Relaxed structures from a DFT study of the reaction N2* → 2 N* on Rh(111) precovered with 6.0 N per nm²

They can include metastable forms and reference structures, such as a clean host or a free molecule. Learned potentials proposed many of the starting structures, and made any amorphous part.

A slab (N6Rh64), relaxed in rev-vdW-DF2 with the first 32 atoms held:
70
Lattice="10.7803 0 0 -5.3901 9.336 0 0 0 22.5" pbc="T T F"
Rh 0 1.556 6
Rh 2.695 1.556 6
Rh 5.39 1.556 6
Rh 8.085 1.556 6
Rh -1.347 3.89 6
Rh 1.347 3.89 6
Rh 4.043 3.89 6
Rh 6.738 3.89 6
Rh -2.695 6.224 6
Rh 0 6.224 6
Rh 2.695 6.224 6
Rh 5.39 6.224 6
Rh -4.043 8.558 6
Rh -1.348 8.558 6
Rh 1.348 8.558 6
Rh 4.043 8.558 6
Rh 1.347 0.778 8.2
Rh 4.043 0.778 8.2
Rh 6.738 0.778 8.2
Rh 9.433 0.778 8.2
Rh 0 3.112 8.2
Rh 2.695 3.112 8.2
Rh 5.39 3.112 8.2
Rh 8.085 3.112 8.2
Rh -1.347 5.446 8.2
Rh 1.347 5.446 8.2
Rh 4.043 5.446 8.2
Rh 6.738 5.446 8.2
Rh -2.695 7.78 8.2
Rh 0 7.78 8.2
Rh 2.695 7.78 8.2
Rh 5.39 7.78 8.2
Rh 4.032 2.337 10.335
Rh -0.002 4.686 10.328
Rh 4.052 6.996 10.336
Rh 5.391 9.323 10.347
Rh 5.39 0.003 10.354
Rh -1.337 2.345 10.358
Rh 1.348 2.343 10.383
Rh 6.733 2.344 10.357
Rh -2.681 4.679 10.367
Rh 2.701 4.673 10.37
Rh 5.393 4.665 10.374
Rh -1.356 7 10.351
Rh 1.341 7 10.408
Rh 6.737 6.993 10.388
Rh -2.695 9.332 10.369
Rh 2.694 9.334 10.353
Rh 8.095 1.589 12.547
Rh 1.349 8.629 12.52
Rh -0.028 1.528 12.639
Rh 5.474 1.562 12.609
Rh -1.326 3.823 12.607
Rh 1.373 3.929 12.586
Rh 4.029 3.882 12.595
Rh 6.801 3.894 12.62
Rh 2.691 6.225 12.604
Rh -4.045 8.648 12.631
Rh -1.302 8.625 12.575
Rh 3.996 8.617 12.592
Rh -0.004 6.246 12.731
Rh 2.683 1.566 12.812
Rh 5.392 6.236 12.778
Rh -2.732 6.282 12.812
N 4.178 2.385 13.714
N 0.014 4.541 13.709
N 3.923 7.117 13.706
N 1.237 0.766 13.829
N 6.724 5.327 13.826
N -1.344 7.209 13.757
